Relaxed point defects in CuPS (Pbcn)

Each is one defect in a periodic cell, named by the atoms that it adds and removes. Nearby atoms may have rearranged, and its site needn't be the most stable one. Unless it was free, the lattice is the bulk crystal's, which may come from another functional.

One interstitial P atom (Cu32P33S32, charge +3), loosely relaxed in r2SCAN:
97
Lattice="0 12.5988 0 11.1123 6.2994 0 0 6.2994 -11.8538" pbc="T T T"
P 9.347 13.716 -11.611
Cu 7.304 18.943 -10.864
Cu 9.344 22.025 -10.924
Cu 7.415 12.658 -10.836
Cu 9.42 15.821 -10.827
P 5.486 9.334 -10.739
P 0.11 12.458 -10.736
P 11.068 12.553 -10.734
P 5.347 15.675 -10.741
S 3.781 12.333 -10.555
S 1.737 15.508 -10.567
S 3.696 18.649 -10.558
S 1.835 9.192 -10.491
S 9.308 18.003 -10.187
S 7.377 21.163 -10.194
S 7.245 14.96 -10.146
P 5.58 17.797 -10.064
P 5.646 11.478 -10.036
S 9.296 11.532 -10.013
P 11.017 20.889 -10.034
Cu 3.796 8.224 -9.877
Cu 1.826 11.393 -9.866
Cu 3.685 14.539 -9.891
Cu 1.725 17.698 -9.897
P 0.045 8.383 -9.783
Cu 7.343 14.548 -7.867
Cu 9.298 17.712 -7.893
Cu 7.349 20.848 -7.91
Cu 9.294 11.358 -7.73
P 5.482 11.503 -7.724
P 0.078 14.653 -7.72
P 5.455 17.803 -7.731
S 1.78 5.497 -7.626
S 3.756 8.604 -7.598
S 1.828 11.775 -7.593
S 3.726 14.915 -7.604
P 0.086 8.43 -7.535
S 9.301 9.155 -7.199
S 7.332 12.357 -7.207
S 9.277 15.529 -7.2
S 7.324 18.649 -7.242
P 5.648 9.349 -7.061
P 5.618 15.654 -7.054
P 11.022 18.8 -7.075
P 11.012 12.522 -6.994
Cu 3.766 6.388 -6.929
Cu 1.833 9.594 -6.877
Cu 3.806 12.706 -6.93
Cu 1.75 15.88 -6.946
Cu 9.37 9.34 -4.909
Cu 7.322 12.5 -4.919
Cu 9.35 15.625 -4.92
Cu 7.306 18.812 -4.946
P 0.108 6.411 -4.761
P 5.486 9.568 -4.807
P 0.116 12.679 -4.823
P 5.469 15.863 -4.793
S 1.826 16.037 -4.652
S 3.761 6.543 -4.638
S 1.883 9.712 -4.623
S 3.79 12.865 -4.64
S 7.383 10.285 -4.253
S 7.374 16.601 -4.289
S 9.303 19.711 -4.268
P 5.613 7.411 -4.158
S 9.297 13.43 -4.247
P 11.086 16.796 -4.218
P 11.057 10.553 -4.137
P 5.648 13.71 -4.125
Cu 1.826 13.843 -4.057
Cu 1.821 7.528 -3.967
Cu 3.769 4.356 -3.919
Cu 3.813 10.689 -3.927
Cu 9.386 7.38 -2.015
P 0.135 10.433 -1.952
Cu 7.303 10.692 -1.972
Cu 9.334 13.843 -1.964
Cu 7.348 16.926 -2.025
P 5.383 7.436 -1.856
P 0.096 4.291 -1.826
S 1.883 13.466 -1.753
P 5.505 13.711 -1.804
S 1.827 7.118 -1.677
S 3.718 10.325 -1.664
S 3.727 3.961 -1.639
S 7.233 6.526 -1.371
S 9.305 9.767 -1.371
P 0.102 12.52 -1.355
S 7.387 12.878 -1.301
S 9.332 16.057 -1.34
P 5.611 9.566 -1.135
P 11.03 12.722 -1.127
P 5.654 15.848 -1.133
Cu 3.781 6.179 -0.995
Cu 1.787 9.307 -1.005
Cu 3.814 12.531 -0.995
Cu 1.725 3.048 -0.939

One interstitial P atom (Cu32P33S32, charge -1), loosely relaxed in r2SCAN:
97
Lattice="0 12.5988 0 11.1123 6.2994 0 0 6.2994 -11.8538" pbc="T T T"
Cu 7.296 12.501 -10.989
Cu 9.306 15.525 -10.995
Cu 7.185 19.278 -11.019
P 0.166 12.586 -10.855
Cu 9.44 22.154 -10.869
P 5.357 9.39 -10.766
P 0.127 6.166 -10.725
P 5.506 15.675 -10.73
S 1.786 9.178 -10.553
S 3.694 12.406 -10.554
S 3.743 18.607 -10.559
S 1.844 15.544 -10.52
S 7.28 14.642 -10.255
S 9.319 11.752 -10.199
S 7.284 21.438 -10.191
P 5.55 11.488 -10.111
P 11.04 14.586 -10.069
P 5.715 17.868 -10.073
P 9.316 19.138 -10.13
P 11.089 20.921 -9.981
Cu 3.73 8.195 -9.918
Cu 1.756 11.383 -9.915
Cu 3.784 14.61 -9.895
Cu 1.816 17.695 -9.87
S 8.589 17.219 -9.752
Cu 9.329 11.38 -7.904
Cu 7.367 14.533 -7.949
Cu 7.368 20.837 -7.948
P 5.464 11.485 -7.775
P 0.086 8.316 -7.73
P 0.128 14.666 -7.689
P 5.511 17.835 -7.745
S 1.849 5.436 -7.584
S 3.749 8.619 -7.62
S 1.812 11.772 -7.622
S 3.792 14.916 -7.595
Cu 9.285 17.617 -7.623
S 9.328 9.177 -7.255
S 7.338 12.318 -7.285
P 5.653 9.344 -7.085
P 11.046 12.474 -7.081
S 9.328 15.36 -7.117
P 5.692 15.669 -7.088
S 7.315 18.7 -7.105
Cu 1.749 9.556 -6.954
P 11.024 18.808 -7.043
Cu 3.814 6.414 -6.945
Cu 3.803 12.685 -6.942
Cu 1.818 15.83 -6.893
Cu 9.368 9.375 -4.965
Cu 7.298 12.518 -4.992
P 0.107 6.409 -4.836
P 5.483 9.579 -4.817
P 0.114 12.721 -4.794
Cu 9.38 15.637 -4.833
P 5.49 15.881 -4.833
Cu 7.319 18.832 -4.833
S 3.789 6.593 -4.648
S 1.825 9.754 -4.65
S 3.769 12.879 -4.647
S 1.855 16.024 -4.615
S 7.381 10.309 -4.276
S 9.295 13.39 -4.281
S 9.321 19.769 -4.254
P 11.068 10.549 -4.171
P 5.634 13.728 -4.165
S 7.382 16.59 -4.243
P 5.634 7.446 -4.104
P 11.058 16.876 -4.119
Cu 3.807 4.397 -3.971
Cu 1.808 7.545 -4.036
Cu 3.786 10.677 -3.96
Cu 1.813 13.829 -3.956
Cu 9.375 7.573 -1.952
Cu 7.364 10.716 -1.974
Cu 9.372 13.846 -2.021
P 0.117 4.29 -1.893
P 5.47 13.748 -1.851
Cu 7.368 16.957 -1.944
S 1.874 7.22 -1.755
P 5.505 7.446 -1.792
P 0.106 10.584 -1.803
S 3.725 4.052 -1.685
S 3.764 10.311 -1.676
S 1.833 13.464 -1.668
S 7.403 6.581 -1.387
S 7.372 12.937 -1.389
S 9.335 9.792 -1.344
S 9.343 16.03 -1.308
P 11.1 12.731 -1.231
P 5.622 15.889 -1.15
P 5.681 9.587 -1.123
P 11.046 19.021 -1.117
Cu 1.755 3.092 -1.001
Cu 3.809 6.264 -1.007
Cu 1.776 9.396 -0.953
Cu 3.816 12.533 -0.999

One interstitial P atom (Cu32P33S32, charge -3), loosely relaxed in r2SCAN:
97
Lattice="0 12.5988 0 11.1123 6.2994 0 0 6.2994 -11.8538" pbc="T T T"
Cu 7.433 12.633 -10.91
Cu 9.267 15.685 -10.924
Cu 7.224 18.956 -10.934
Cu 9.368 22.182 -10.927
S 1.875 16.165 -10.809
P 0.114 6.315 -10.718
P 5.586 9.293 -10.699
P 5.407 15.634 -10.73
S 3.95 12.06 -10.584
P 10.82 18.661 -10.627
S 1.798 9.247 -10.5
S 3.808 18.795 -10.547
P 0.048 14.665 -10.272
S 9.385 11.757 -10.16
S 7.304 14.806 -10.19
S 8.963 17.792 -10.183
S 7.48 21.105 -10.205
P 5.812 11.381 -10.089
P 11.001 14.704 -10.034
P 5.596 17.805 -10.041
Cu 3.804 8.354 -9.816
Cu 1.575 11.408 -9.759
Cu 3.539 15.042 -9.823
Cu 1.846 18.082 -9.736
P 1.831 13.654 -9.501
P 0.385 14.493 -8.083
Cu 7.353 14.542 -7.897
Cu 9.298 17.689 -7.887
Cu 7.377 20.883 -7.887
Cu 9.324 11.309 -7.832
P 0.056 8.328 -7.697
P 5.511 11.468 -7.739
P 5.481 17.816 -7.702
S 1.816 5.506 -7.509
S 3.739 8.607 -7.538
S 3.796 14.963 -7.524
S 1.81 11.599 -7.388
S 9.296 9.163 -7.218
S 7.361 12.342 -7.223
S 9.297 15.475 -7.202
S 7.336 18.662 -7.208
P 5.668 9.33 -7.061
P 10.978 12.49 -7.024
Cu 3.809 12.675 -6.97
P 5.697 15.673 -7.025
P 11.016 18.808 -7.045
Cu 3.811 6.397 -6.855
Cu 1.728 15.888 -6.936
Cu 1.737 9.419 -6.807
Cu 9.365 9.337 -4.997
Cu 7.301 12.485 -4.927
P 0.113 12.634 -4.878
Cu 9.353 15.626 -4.912
Cu 7.315 18.825 -4.923
P 0.081 6.379 -4.759
P 5.457 9.548 -4.823
P 5.483 15.872 -4.794
S 3.756 12.881 -4.65
S 3.74 6.565 -4.555
S 1.779 15.992 -4.647
S 1.772 9.657 -4.533
S 7.352 10.263 -4.25
S 9.324 19.702 -4.289
S 9.28 13.409 -4.238
S 7.378 16.591 -4.242
P 5.626 7.401 -4.102
P 11.002 10.52 -4.134
P 5.632 13.705 -4.146
P 10.995 16.85 -4.078
Cu 3.741 4.323 -3.966
Cu 3.747 10.668 -4.04
Cu 1.759 13.785 -3.971
Cu 1.746 7.465 -3.813
Cu 9.366 7.479 -2.03
Cu 7.366 10.654 -1.964
Cu 9.341 13.801 -1.958
Cu 7.355 16.976 -1.956
P 0.083 4.257 -1.815
P 5.479 7.408 -1.788
S 3.808 10.333 -1.752
P 0.09 10.52 -1.839
P 5.479 13.725 -1.828
S 3.745 3.949 -1.676
S 1.811 13.458 -1.669
S 1.791 7.119 -1.515
S 7.385 6.574 -1.333
S 9.318 9.68 -1.344
S 7.355 12.863 -1.341
S 9.311 16.013 -1.333
Cu 1.824 9.407 -1.113
P 5.665 9.552 -1.122
P 5.671 15.844 -1.116
P 11.031 18.986 -1.126
Cu 3.821 6.19 -0.95
Cu 3.803 12.527 -1.004
P 10.965 12.633 -1.048
Cu 1.746 3.076 -0.943

One interstitial S atom (Cu32P32S33, charge +2), loosely relaxed in r2SCAN:
97
Lattice="0 12.5988 0 11.1123 6.2994 0 0 6.2994 -11.8538" pbc="T T T"
S 3.765 15.459 -11.834
Cu 7.367 12.648 -10.868
Cu 9.467 15.799 -10.859
Cu 9.305 22.117 -10.9
Cu 7.344 18.985 -10.847
P 0.124 6.17 -10.725
P 5.454 9.316 -10.738
P 0.058 12.451 -10.696
S 3.782 12.304 -10.555
P 5.885 15.621 -10.569
S 3.803 18.532 -10.57
S 1.859 9.151 -10.515
S 1.587 15.447 -10.418
S 9.349 11.701 -10.175
S 9.281 17.979 -10.167
S 7.363 21.191 -10.217
P 5.652 11.454 -10.069
P 11.111 14.599 -10.017
S 7.658 14.765 -9.995
P 5.712 17.77 -9.956
P 10.879 20.864 -9.959
Cu 3.795 8.126 -9.909
Cu 1.805 11.374 -9.897
Cu 1.812 17.672 -9.851
Cu 3.968 14.541 -9.816
Cu 9.331 11.365 -7.886
Cu 9.317 17.647 -7.877
Cu 7.367 20.826 -7.946
P 5.491 11.47 -7.756
P 0.107 8.318 -7.698
Cu 7.418 14.501 -7.721
P 0.028 14.623 -7.66
P 5.516 17.81 -7.686
S 1.821 5.443 -7.573
S 3.763 8.574 -7.621
S 1.814 11.783 -7.605
S 3.771 14.942 -7.614
S 9.273 9.178 -7.171
S 7.361 12.28 -7.201
S 7.387 18.646 -7.214
P 5.661 9.313 -7.114
S 9.37 15.476 -7.147
Cu 1.793 9.561 -7
P 11.025 12.479 -7.035
Cu 3.814 12.694 -6.981
P 5.673 15.651 -7.021
P 11.004 18.77 -7.034
Cu 3.802 6.371 -6.917
Cu 1.738 15.823 -6.919
Cu 9.297 9.366 -4.879
P 5.449 9.547 -4.883
Cu 7.291 12.485 -4.916
Cu 9.323 15.639 -4.86
Cu 7.33 18.828 -4.941
P 0.067 6.407 -4.768
P 0.079 12.712 -4.79
P 5.468 15.878 -4.774
S 1.735 9.682 -4.714
S 3.73 12.997 -4.705
S 3.72 6.56 -4.633
S 1.767 16.037 -4.619
Cu 3.692 10.773 -4.387
P 5.608 7.385 -4.188
S 7.307 10.278 -4.201
S 9.262 13.428 -4.235
S 7.358 16.625 -4.239
S 9.286 19.746 -4.234
P 11.001 10.563 -4.104
P 5.622 13.722 -4.119
P 11.012 16.861 -4.143
Cu 3.738 4.361 -3.954
Cu 1.767 7.526 -3.934
Cu 1.753 13.848 -3.94
S 3.639 10.568 -2.175
Cu 9.306 7.545 -1.959
Cu 9.277 13.822 -1.956
Cu 7.328 17.004 -1.957
P 5.468 7.382 -1.913
Cu 7.256 10.686 -1.927
P 0.027 4.282 -1.782
P 0.047 10.61 -1.84
P 5.435 13.73 -1.804
S 3.711 4.004 -1.672
S 1.773 13.527 -1.656
S 1.751 7.164 -1.648
S 7.342 6.602 -1.306
S 9.257 9.729 -1.286
S 7.305 12.864 -1.286
S 9.305 16.04 -1.323
P 5.431 9.543 -1.167
Cu 1.84 9.523 -1.094
P 10.975 12.728 -1.089
P 5.623 15.871 -1.127
P 11.014 19.041 -1.111
Cu 3.777 6.204 -1.021
Cu 3.736 12.52 -1.018
Cu 1.726 3.125 -0.944

One interstitial S atom (Cu32P32S33, charge -2), loosely relaxed in r2SCAN:
97
Lattice="0 12.5988 0 11.1123 6.2994 0 0 6.2994 -11.8538" pbc="T T T"
Cu 7.599 13.039 -11.106
Cu 7.231 18.753 -10.968
Cu 9.28 22.045 -10.863
S 2.653 12.705 -10.828
Cu 9.387 15.977 -10.839
P 0.013 6.233 -10.745
P 5.515 9.147 -10.655
P 0.51 12.529 -10.741
S 5.429 12.483 -10.654
P 5.408 15.631 -10.719
S 1.783 9.049 -10.573
S 3.649 18.588 -10.561
S 1.672 15.696 -10.544
S 9.241 11.738 -10.258
S 9.23 18.133 -10.254
S 7.398 20.885 -10.246
P 10.955 14.65 -10.077
S 7.387 15.093 -10.147
P 5.536 17.749 -10.091
P 11.041 20.92 -10.076
Cu 3.622 14.616 -9.918
Cu 3.741 8.136 -9.844
Cu 1.681 17.814 -9.819
P 6.295 10.99 -9.671
Cu 1.702 10.993 -9.554
Cu 9.278 17.709 -8.041
Cu 9.208 11.403 -7.942
Cu 7.307 14.551 -7.904
Cu 7.309 20.805 -7.941
P 0.01 8.337 -7.752
P 0.046 14.643 -7.759
P 5.416 17.774 -7.768
S 1.746 5.452 -7.566
S 3.726 8.594 -7.569
P 5.441 11.397 -7.601
S 3.705 14.875 -7.611
S 1.794 11.782 -7.473
S 9.27 9.188 -7.268
S 9.27 15.501 -7.221
S 7.286 18.587 -7.242
S 7.293 12.366 -7.141
P 10.921 12.488 -7.101
P 5.597 15.638 -7.068
P 10.95 18.788 -7.099
P 5.641 9.285 -6.973
Cu 1.717 9.525 -7.001
Cu 3.742 6.368 -6.939
Cu 3.804 12.689 -6.876
Cu 1.731 15.816 -6.935
Cu 9.335 9.386 -4.954
Cu 7.274 18.809 -4.959
P 0.039 6.424 -4.865
Cu 7.287 12.546 -4.857
P 0.054 12.735 -4.859
Cu 9.309 15.673 -4.922
P 5.427 9.526 -4.775
P 5.41 15.871 -4.792
S 1.764 9.766 -4.669
S 3.726 6.556 -4.645
S 3.726 12.89 -4.585
S 1.784 16.046 -4.627
S 7.332 10.284 -4.264
S 9.265 19.758 -4.315
S 9.276 13.457 -4.219
S 7.311 16.591 -4.247
P 10.996 16.895 -4.158
P 5.59 7.395 -4.118
Cu 1.742 7.562 -4.132
P 11.011 10.589 -4.147
P 5.592 13.736 -4.09
Cu 3.734 10.661 -3.959
Cu 1.74 13.84 -3.982
Cu 3.734 4.363 -3.881
Cu 9.365 7.626 -2.04
Cu 7.33 10.673 -1.963
S 1.719 7.274 -1.881
Cu 9.304 13.843 -1.902
Cu 7.303 17.006 -1.938
P 0.072 4.336 -1.824
P 5.445 7.44 -1.834
P 0.038 10.614 -1.825
P 5.445 13.754 -1.78
S 3.716 10.32 -1.669
S 1.785 13.477 -1.697
S 3.733 4.043 -1.578
S 7.386 6.654 -1.502
S 7.321 12.872 -1.354
S 9.319 9.783 -1.322
S 9.28 16.059 -1.319
Cu 3.694 6.314 -1.059
P 5.628 9.569 -1.129
P 11.062 12.769 -1.099
P 10.993 19.056 -1.148
Cu 1.733 3.108 -1.008
Cu 1.711 9.415 -0.996
Cu 3.755 12.542 -0.998
P 5.645 15.877 -1.035

One interstitial S atom (Cu32P32S33, charge +1, atomic moments summing to 0.8 μB), relaxed in r2SCAN:
97
Lattice="0 12.5988 0 11.1123 6.2994 0 0 6.2994 -11.8538" pbc="T T T"
S 3.761 15.485 -11.852
Cu 7.37 12.631 -10.867
Cu 9.464 15.791 -10.868
Cu 9.308 22.107 -10.897
Cu 7.343 18.977 -10.846
P 0.128 6.165 -10.733
P 5.455 9.32 -10.742
P 0.064 12.452 -10.698
S 3.773 12.303 -10.55
P 5.896 15.592 -10.575
S 3.808 18.525 -10.561
S 1.864 9.138 -10.51
S 1.59 15.431 -10.41
S 9.354 11.695 -10.179
S 9.286 17.977 -10.173
S 7.363 21.19 -10.221
P 5.648 11.457 -10.071
P 11.107 14.594 -10.028
S 7.674 14.75 -9.984
P 5.723 17.752 -9.961
P 10.882 20.859 -9.953
Cu 3.808 8.121 -9.911
Cu 1.803 11.361 -9.897
Cu 1.812 17.659 -9.866
Cu 3.986 14.55 -9.831
Cu 9.333 11.371 -7.887
Cu 9.321 17.65 -7.88
Cu 7.368 20.82 -7.948
P 5.489 11.463 -7.759
P 0.097 8.318 -7.71
Cu 7.403 14.495 -7.717
P 0.014 14.618 -7.657
P 5.509 17.803 -7.69
S 1.821 5.438 -7.579
S 3.763 8.57 -7.617
S 1.816 11.782 -7.604
S 3.767 14.937 -7.617
S 9.265 9.186 -7.164
S 7.355 12.271 -7.198
S 9.361 15.477 -7.151
S 7.382 18.638 -7.218
P 5.663 9.309 -7.116
Cu 1.786 9.554 -7.009
P 11.028 12.482 -7.038
Cu 3.817 12.687 -6.973
P 5.667 15.647 -7.018
P 11.006 18.77 -7.027
Cu 3.798 6.363 -6.911
Cu 1.732 15.816 -6.921
Cu 9.3 9.378 -4.868
P 5.439 9.549 -4.885
Cu 7.29 12.484 -4.909
Cu 9.322 15.642 -4.859
Cu 7.316 18.83 -4.939
P 0.068 6.408 -4.773
P 0.073 12.71 -4.784
P 5.461 15.872 -4.771
S 1.725 9.681 -4.724
S 3.727 13.007 -4.697
S 3.724 6.565 -4.624
S 1.769 16.035 -4.616
Cu 3.679 10.778 -4.408
P 5.607 7.4 -4.179
S 7.294 10.273 -4.197
S 9.263 13.43 -4.235
S 7.351 16.624 -4.243
S 9.28 19.748 -4.237
P 11.004 10.572 -4.108
P 5.625 13.722 -4.113
P 11.01 16.865 -4.145
Cu 3.74 4.363 -3.949
Cu 1.765 7.525 -3.932
Cu 1.745 13.843 -3.924
S 3.63 10.584 -2.191
Cu 9.3 7.553 -1.957
Cu 9.279 13.832 -1.952
Cu 7.332 17.001 -1.953
P 5.478 7.394 -1.897
Cu 7.263 10.702 -1.921
P 0.032 4.295 -1.782
P 0.046 10.616 -1.84
P 5.433 13.74 -1.795
S 3.71 4.009 -1.664
S 1.755 7.166 -1.646
S 1.768 13.53 -1.64
S 7.352 6.6 -1.306
S 9.263 9.743 -1.292
S 7.311 12.883 -1.288
S 9.306 16.048 -1.321
Cu 1.847 9.529 -1.138
P 5.475 9.539 -1.129
P 10.973 12.734 -1.092
P 5.628 15.877 -1.13
P 11.002 19.045 -1.116
Cu 3.786 6.219 -1.019
Cu 3.741 12.524 -1.014
Cu 1.723 3.135 -0.94

One interstitial S atom (Cu32P32S33, charge -1, atomic moments summing to 0.7 μB), loosely relaxed in r2SCAN:
97
Lattice="0 12.5988 0 11.1123 6.2994 0 0 6.2994 -11.8538" pbc="T T T"
Cu 7.615 13.069 -11.122
Cu 9.377 15.918 -10.882
Cu 7.304 18.778 -10.925
Cu 9.292 22.058 -10.871
S 2.663 12.625 -10.77
P 0.036 6.205 -10.75
P 5.505 9.151 -10.669
P 0.439 12.54 -10.749
S 5.397 12.524 -10.711
P 5.41 15.64 -10.728
S 1.759 9.043 -10.581
S 3.698 18.598 -10.567
S 1.702 15.677 -10.547
S 9.249 11.736 -10.261
S 9.316 18.07 -10.213
S 7.405 20.921 -10.228
P 10.951 14.61 -10.075
S 7.384 15.097 -10.132
P 5.57 17.742 -10.078
P 11.053 20.943 -10.064
Cu 3.631 14.585 -9.906
Cu 3.733 8.15 -9.843
Cu 1.728 17.806 -9.83
P 6.228 11.023 -9.71
Cu 1.658 10.98 -9.544
Cu 9.286 17.714 -7.977
Cu 9.209 11.416 -7.946
Cu 7.293 14.548 -7.886
Cu 7.298 20.828 -7.922
P 11.11 14.632 -7.752
P 5.422 17.781 -7.754
P 0.035 14.66 -7.738
S 1.746 5.455 -7.573
S 3.707 8.596 -7.572
P 5.431 11.413 -7.627
S 3.7 14.883 -7.612
S 1.778 11.787 -7.467
S 9.259 9.207 -7.263
S 7.286 12.365 -7.154
S 9.256 15.497 -7.226
S 7.294 18.604 -7.244
P 10.928 12.49 -7.094
P 5.584 15.643 -7.053
P 10.956 18.813 -7.061
P 5.614 9.3 -6.983
Cu 1.694 9.528 -6.994
Cu 3.74 6.37 -6.938
Cu 3.799 12.698 -6.888
Cu 1.726 15.829 -6.929
Cu 9.332 9.395 -4.952
Cu 7.267 18.813 -4.951
P 0.034 6.423 -4.857
Cu 7.283 12.543 -4.867
Cu 9.309 15.672 -4.927
P 5.427 9.537 -4.78
P 0.034 12.74 -4.832
P 5.421 15.869 -4.785
S 1.764 9.761 -4.666
S 3.717 6.557 -4.645
S 3.724 12.894 -4.591
S 1.787 16.042 -4.628
S 7.329 10.293 -4.266
S 9.249 19.774 -4.304
P 11.016 10.587 -4.151
S 9.27 13.461 -4.229
S 7.317 16.599 -4.249
P 10.993 16.89 -4.16
P 5.58 7.401 -4.131
Cu 1.739 7.558 -4.116
P 5.593 13.732 -4.094
Cu 3.732 10.667 -3.963
Cu 1.737 13.84 -3.981
Cu 3.738 4.365 -3.891
Cu 9.363 7.621 -2.035
Cu 7.323 10.678 -1.971
S 1.741 7.26 -1.86
P 5.446 7.44 -1.85
Cu 9.313 13.845 -1.926
Cu 7.304 17 -1.944
P 0.081 4.321 -1.833
P 0.043 10.606 -1.833
P 5.463 13.746 -1.781
S 3.713 10.325 -1.675
S 1.785 13.462 -1.694
S 3.734 4.032 -1.591
S 7.386 6.647 -1.506
S 9.314 9.788 -1.337
S 7.341 12.871 -1.341
S 9.281 16.06 -1.325
P 10.991 19.044 -1.152
P 5.621 9.567 -1.14
P 11.062 12.761 -1.125
P 5.645 15.869 -1.05
Cu 1.735 3.089 -1.017
Cu 3.702 6.282 -1.047
Cu 1.714 9.41 -0.998
Cu 3.772 12.542 -1.003

Cu in place of one P atom (Cu33P31S32, charge +2), loosely relaxed in r2SCAN:
96
Lattice="0 12.5988 0 11.1123 6.2994 0 0 6.2994 -11.8538" pbc="T T T"
Cu 1.223 13.304 -11.264
Cu 7.324 12.679 -10.87
Cu 9.353 15.937 -10.858
Cu 7.474 18.903 -10.806
Cu 9.37 22.099 -10.84
P 0.078 6.196 -10.725
P 5.46 9.331 -10.744
P 5.5 15.648 -10.735
S 1.76 9.182 -10.59
S 3.736 12.388 -10.566
S 3.796 18.639 -10.574
S 1.799 15.585 -10.51
S 9.311 11.722 -10.184
S 7.394 14.89 -10.21
S 9.416 18.049 -10.157
S 7.353 21.175 -10.202
P 5.626 11.491 -10.062
P 5.676 17.794 -10.06
P 10.998 14.658 -10.039
Cu 3.736 8.242 -9.903
Cu 3.756 14.598 -9.886
P 11.021 20.885 -9.943
Cu 1.831 17.799 -9.837
Cu 2.002 11.221 -9.743
Cu 9.296 17.674 -7.965
Cu 9.305 11.397 -7.896
Cu 7.365 14.562 -7.926
Cu 7.352 20.836 -7.92
P 0.064 8.362 -7.72
P 5.468 11.507 -7.738
P 0.062 14.673 -7.719
P 5.483 17.808 -7.743
S 1.813 5.457 -7.573
S 3.733 8.619 -7.605
S 1.779 11.797 -7.593
S 3.746 14.915 -7.595
S 9.286 9.214 -7.219
S 7.338 12.355 -7.238
S 9.303 15.503 -7.205
S 7.343 18.639 -7.217
P 5.644 9.341 -7.071
P 11.014 12.504 -7.055
P 5.648 15.646 -7.061
P 10.978 18.81 -7.053
Cu 3.797 6.407 -6.932
Cu 1.751 9.576 -6.944
Cu 3.792 12.7 -6.919
Cu 1.766 15.847 -6.908
Cu 9.334 9.356 -4.94
Cu 7.317 12.511 -4.941
Cu 9.352 15.64 -4.92
Cu 7.315 18.807 -4.93
P 0.074 6.397 -4.787
P 5.46 9.576 -4.801
P 0.076 12.713 -4.793
P 5.47 15.873 -4.797
S 3.773 6.563 -4.635
S 1.806 9.747 -4.643
S 3.764 12.871 -4.623
S 1.804 16.02 -4.625
S 7.361 10.307 -4.256
S 7.372 16.596 -4.255
S 9.28 19.753 -4.26
S 9.286 13.446 -4.234
P 5.638 7.414 -4.134
Cu 1.816 7.559 -4.094
P 11.033 10.54 -4.136
P 5.634 13.71 -4.128
P 11.03 16.859 -4.125
Cu 1.792 13.826 -3.967
Cu 3.758 4.366 -3.935
Cu 3.757 10.672 -3.928
Cu 9.315 7.492 -1.974
Cu 7.356 10.675 -1.965
Cu 9.333 13.781 -1.971
Cu 7.361 16.951 -1.963
P 0.06 4.232 -1.822
S 1.782 7.101 -1.776
P 5.473 7.407 -1.813
P 0.063 10.534 -1.801
P 5.485 13.696 -1.805
S 3.725 3.98 -1.656
S 3.722 10.259 -1.654
S 1.812 13.412 -1.674
S 7.35 6.55 -1.313
S 9.303 9.685 -1.31
S 7.356 12.862 -1.286
S 9.312 15.985 -1.293
P 5.647 9.549 -1.144
P 10.997 12.609 -1.106
P 5.643 15.845 -1.138
P 11.023 18.992 -1.125
Cu 1.744 3.025 -1.03
Cu 3.76 6.204 -1.022
Cu 1.741 9.301 -0.963
Cu 3.803 12.477 -1.014

Cu in place of one P atom (Cu33P31S32, charge -2), relaxed in r2SCAN:
96
Lattice="0 12.5988 0 11.1123 6.2994 0 0 6.2994 -11.8538" pbc="T T T"
Cu 7.307 12.632 -10.906
Cu 9.303 15.769 -10.916
Cu 7.324 18.937 -10.84
Cu 10.87 18.883 -10.785
Cu 9.448 22.086 -10.835
P 0.095 6.184 -10.726
P 5.485 9.323 -10.742
P 5.454 15.644 -10.724
S 1.745 9.187 -10.632
S 3.732 12.347 -10.562
S 3.724 18.646 -10.551
S 1.826 15.546 -10.491
S 9.302 11.733 -10.21
S 7.337 14.824 -10.22
S 7.405 21.197 -10.223
P 5.608 11.486 -10.087
P 10.98 14.63 -10.097
P 5.611 17.815 -10.057
S 9.113 17.823 -10.059
Cu 3.734 8.272 -9.924
Cu 3.746 14.548 -9.909
P 0 14.568 -9.934
Cu 1.792 17.713 -9.882
Cu 1.903 11.229 -9.797
Cu 9.31 11.417 -7.904
Cu 7.355 14.585 -7.931
Cu 7.356 20.857 -7.941
P 0.064 8.366 -7.766
P 5.468 11.506 -7.754
Cu 9.28 17.702 -7.827
P 0.063 14.715 -7.737
P 5.469 17.814 -7.733
S 1.824 5.478 -7.594
S 3.739 8.637 -7.612
S 1.778 11.837 -7.641
S 3.758 14.929 -7.6
S 9.279 9.229 -7.213
S 7.33 12.361 -7.249
S 9.31 15.478 -7.198
S 7.309 18.672 -7.186
P 5.653 9.354 -7.083
P 11.023 12.526 -7.085
P 5.654 15.669 -7.062
P 10.974 18.85 -7.057
Cu 1.738 9.606 -7
Cu 3.798 6.422 -6.933
Cu 3.791 12.705 -6.931
Cu 1.767 15.855 -6.93
Cu 9.366 9.394 -4.932
Cu 7.346 12.535 -4.942
Cu 9.379 15.666 -4.901
Cu 7.34 18.831 -4.905
P 0.117 6.428 -4.837
P 5.484 9.577 -4.808
P 0.109 12.73 -4.817
P 5.494 15.874 -4.796
S 1.819 9.749 -4.676
S 3.802 6.596 -4.637
S 3.795 12.885 -4.624
S 1.858 16.037 -4.648
S 7.376 10.315 -4.256
S 9.321 19.773 -4.253
P 11.072 10.571 -4.185
S 9.327 13.442 -4.247
S 7.391 16.607 -4.247
P 5.664 7.433 -4.116
P 5.668 13.724 -4.119
P 11.058 16.881 -4.13
Cu 3.803 4.393 -3.951
Cu 1.814 7.543 -3.996
Cu 3.776 10.665 -3.958
Cu 1.817 13.839 -3.981
Cu 9.381 7.541 -1.954
P 0.139 4.297 -1.901
Cu 7.386 10.694 -1.943
Cu 9.455 13.751 -1.949
Cu 7.416 16.948 -1.936
P 5.523 7.428 -1.791
P 0.131 10.549 -1.795
P 5.539 13.704 -1.785
S 3.777 4.013 -1.66
S 1.882 7.18 -1.745
S 3.769 10.295 -1.67
S 1.844 13.418 -1.689
S 9.371 9.75 -1.36
S 7.418 6.574 -1.341
S 7.434 12.891 -1.289
S 9.381 15.986 -1.301
Cu 1.784 3.048 -1.088
P 0.047 6.312 -1.072
P 5.686 9.573 -1.117
P 5.687 15.856 -1.127
P 11.052 18.992 -1.126
Cu 3.818 6.254 -1.018
Cu 3.838 12.515 -1
Cu 1.793 9.343 -0.935
